Relaxed point defects in WIr3 (Pmmn)

Each is one defect in a periodic cell, named by the atoms that it adds and removes. Nearby atoms may have rearranged, and its site needn't be the most stable one. Unless it was free, the lattice is the bulk crystal's, which may come from another functional.

One interstitial H atom (HIr12W4), relaxed in r2SCAN with the lattice free:
17
Lattice="-4.375 0 4.8274 8.7539 0 0.0036 -21.8849 5.544 -0.0089" pbc="T T T"
Ir -12.039 4.157 0.728
W -3.285 1.375 0.811
W 1.092 1.396 0.813
Ir -16.419 4.157 0.804
Ir -9.849 2.802 1.593
Ir -5.491 2.782 1.586
Ir -22.999 5.532 1.578
Ir -18.603 5.513 1.589
H -12.798 4.157 2.443
Ir 5.466 0.028 3.233
Ir -7.665 2.743 3.228
Ir 1.107 0.068 3.267
Ir -12.024 2.702 3.262
Ir -5.47 1.387 4.037
Ir -1.093 1.384 4.039
W -18.604 4.157 4.003
W -14.243 4.157 4.039
